Relaxed structures from a DFT study of N on Ge's site next to interstitial O in Ge (Fd-3m); at the measured lattice

They can include metastable forms, forms that only their symmetry keeps from distorting, and reference structures, such as a clean host or a free molecule. Many lattices were held, and may come from another functional. Learned potentials proposed many of the starting structures, and made any amorphous part.

A supercell with the defect (215 Ge, 1 N and 1 O atoms, charge +1), relaxed in r2SCAN:
217
Lattice="-16.9712 0.0001 0 -0.0001 16.9732 0 0 0 -16.9735" pbc="T T T"
Ge -13.521 14.765 -16.424
Ge -10.627 0.686 -16.257
Ge -4.948 0.7 -16.272
Ge -13.435 3.538 -16.263
Ge -7.791 3.523 -16.269
Ge -2.121 3.531 -16.266
Ge -16.27 6.351 -16.264
Ge -10.614 6.366 -16.272
Ge -4.955 6.36 -16.28
Ge -13.437 9.189 -16.283
Ge -7.783 9.194 -16.266
Ge -4.964 12.017 -16.264
Ge -15.818 12.468 -16.285
Ge -2.125 14.849 -16.283
Ge -7.776 14.852 -16.263
Ge -16.265 0.721 -16.248
Ge -2.129 9.186 -16.245
Ge -10.593 12.022 -16.248
Ge -12.016 2.128 -14.853
Ge -6.356 2.125 -14.862
Ge -9.189 4.958 -14.862
Ge -3.527 4.961 -14.86
Ge -12.027 7.777 -14.86
Ge -6.353 7.788 -14.859
Ge -0.69 7.786 -14.852
Ge -3.529 10.626 -14.852
Ge -14.754 10.686 -14.879
Ge -12.058 13.432 -14.898
Ge -0.628 13.532 -14.878
Ge -14.855 16.229 -14.898
Ge -9.186 16.271 -14.853
Ge -3.537 16.259 -14.86
Ge -0.71 2.132 -14.84
Ge -14.85 4.947 -14.848
Ge -9.182 10.605 -14.84
Ge -6.368 13.436 -14.848
Ge -13.422 0.678 -13.47
Ge -16.258 9.263 -13.487
Ge -2.053 12.029 -13.487
Ge -10.636 14.865 -13.47
Ge -7.77 0.712 -13.437
Ge -2.124 0.7 -13.441
Ge -16.262 3.535 -13.426
Ge -10.603 3.544 -13.437
Ge -4.944 3.541 -13.447
Ge -13.441 6.37 -13.441
Ge -7.773 6.37 -13.447
Ge -2.11 6.372 -13.433
Ge -10.613 9.191 -13.441
Ge -4.942 9.205 -13.433
Ge -13.392 12.037 -13.393
Ge -7.779 12.025 -13.426
Ge -4.944 14.846 -13.441
Ge -16.249 14.896 -13.392
Ge -14.847 7.818 -12.056
Ge -3.497 13.44 -12.056
Ge -14.845 2.101 -12.039
Ge -9.186 2.128 -12.024
Ge -3.536 2.119 -12.032
Ge -12.022 4.96 -12.025
Ge -6.364 4.951 -12.036
Ge -0.702 4.952 -12.016
Ge -9.195 7.779 -12.032
Ge -3.531 7.783 -12.024
Ge -11.996 10.609 -12
Ge -6.362 10.613 -12.016
Ge -0.693 10.623 -12.024
Ge -14.839 13.448 -12.008
Ge -9.213 13.442 -12.039
Ge -12.019 16.269 -12.021
Ge -6.354 16.265 -12.025
Ge -0.707 16.291 -12
Ge -16.254 0.709 -10.595
Ge -10.603 0.712 -10.606
Ge -4.944 0.704 -10.606
Ge -13.434 3.531 -10.619
Ge -7.775 3.54 -10.609
Ge -2.119 3.523 -10.61
Ge -16.259 6.382 -10.62
Ge -10.61 6.371 -10.606
Ge -4.954 6.361 -10.618
Ge -13.44 9.204 -10.606
Ge -7.792 9.196 -10.61
Ge -2.116 9.199 -10.613
Ge -16.256 12.031 -10.598
Ge -10.606 12.033 -10.595
Ge -4.933 12.028 -10.62
Ge -2.111 14.848 -10.606
Ge -13.429 14.858 -10.593
Ge -7.784 14.853 -10.619
Ge -12.02 2.128 -9.193
Ge -6.36 2.12 -9.199
Ge -0.704 2.109 -9.191
Ge -3.54 4.941 -9.207
Ge -14.846 4.958 -9.193
Ge -9.194 4.954 -9.199
Ge -12.029 7.787 -9.193
Ge -6.374 7.775 -9.207
Ge -0.701 7.784 -9.198
Ge -14.847 10.615 -9.184
Ge -9.206 10.611 -9.192
Ge -3.531 10.614 -9.198
Ge -12.023 13.44 -9.178
Ge -6.357 13.441 -9.192
Ge -0.701 13.44 -9.184
Ge -14.847 16.265 -9.178
Ge -9.186 16.267 -9.193
Ge -3.529 16.258 -9.193
Ge -13.433 0.71 -7.773
Ge -7.77 0.705 -7.778
Ge -2.117 0.692 -7.769
Ge -16.26 3.507 -7.779
Ge -10.609 3.544 -7.778
Ge -4.95 3.528 -7.78
Ge -13.441 6.386 -7.763
Ge -7.786 6.365 -7.78
Ge -2.127 6.353 -7.797
Ge -16.264 9.194 -7.773
Ge -10.622 9.199 -7.769
Ge -4.961 9.189 -7.797
Ge -13.441 12.027 -7.763
Ge -7.808 12.027 -7.78
Ge -2.121 12.023 -7.773
Ge -16.26 14.846 -7.763
Ge -4.929 14.846 -7.763
Ge -10.605 14.854 -7.773
Ge -9.186 2.128 -6.371
Ge -3.536 2.109 -6.366
Ge -6.371 4.943 -6.372
Ge -0.713 4.919 -6.398
Ge -12.028 4.96 -6.365
Ge -9.206 7.779 -6.366
Ge -3.551 7.764 -6.389
Ge -6.397 10.602 -6.399
Ge -0.717 10.598 -6.368
Ge -12.01 16.278 -6.369
Ge -6.355 16.259 -6.365
Ge -14.848 2.092 -6.335
Ge -14.85 7.814 -6.329
Ge -12.036 10.612 -6.345
Ge -14.853 13.434 -6.344
Ge -9.223 13.439 -6.334
Ge -3.502 13.437 -6.329
Ge -0.704 16.251 -6.345
Ge -10.6 0.714 -4.953
Ge -2.12 3.518 -4.952
Ge -16.263 6.315 -5.001
Ge -4.961 6.354 -4.955
Ge -7.797 9.195 -4.952
Ge -2.144 9.172 -4.98
Ge -5.002 12.024 -5.002
Ge -13.425 14.862 -4.955
Ge -16.265 0.652 -4.896
Ge -4.943 0.694 -4.943
Ge -13.436 3.535 -4.95
Ge -7.78 3.535 -4.945
Ge -10.621 6.372 -4.943
Ge -13.45 9.254 -4.876
Ge -16.278 12.009 -4.942
Ge -10.662 12.022 -4.896
Ge -2.062 14.837 -4.876
Ge -7.779 14.851 -4.95
Ge -0.736 7.692 -3.627
Ge -3.625 10.58 -3.627
Ge -12.012 2.132 -3.546
Ge -6.362 2.112 -3.536
Ge -0.697 2.112 -3.53
Ge -14.851 4.948 -3.54
Ge -3.544 4.934 -3.542
Ge -9.202 4.953 -3.536
Ge -12.033 7.793 -3.526
Ge -6.381 7.772 -3.541
Ge -9.203 10.619 -3.53
Ge -6.367 13.437 -3.539
Ge -12.085 13.472 -3.465
Ge -14.815 16.203 -3.465
Ge -9.183 16.275 -3.546
Ge -3.522 16.255 -3.526
Ge -14.904 10.676 -3.43
Ge -0.64 13.382 -3.43
Ge -16.299 9.061 -2.22
Ge -2.255 11.987 -2.221
Ge -13.426 0.725 -2.127
Ge -7.78 0.703 -2.118
Ge -2.067 0.656 -2.121
Ge -16.259 3.531 -2.119
Ge -10.611 3.535 -2.117
Ge -4.942 3.512 -2.119
Ge -2.132 6.346 -2.132
Ge -13.443 6.366 -2.118
Ge -7.802 6.373 -2.12
Ge -10.658 9.248 -2.121
Ge -4.969 9.184 -2.132
Ge -7.783 12.028 -2.119
Ge -4.948 14.844 -2.118
Ge -10.589 14.861 -2.127
Ge -13.614 12.23 -1.909
Ge -16.058 14.673 -1.91
Ge -0.899 10.416 -0.989
Ge -14.845 2.122 -0.702
Ge -9.208 2.106 -0.709
Ge -3.504 2.089 -0.708
Ge -6.374 4.941 -0.714
Ge -0.709 4.943 -0.714
Ge -12.026 4.952 -0.711
Ge -14.87 7.771 -0.71
Ge -9.225 7.811 -0.708
Ge -3.537 7.778 -0.724
Ge -6.372 10.606 -0.714
Ge -12.078 10.686 -0.674
O -16.608 11.683 -0.679
Ge -9.192 13.442 -0.702
Ge -3.544 13.416 -0.71
Ge -0.629 16.209 -0.674
Ge -12.032 16.255 -0.742
Ge -6.363 16.261 -0.71
N -14.709 13.577 -0.62
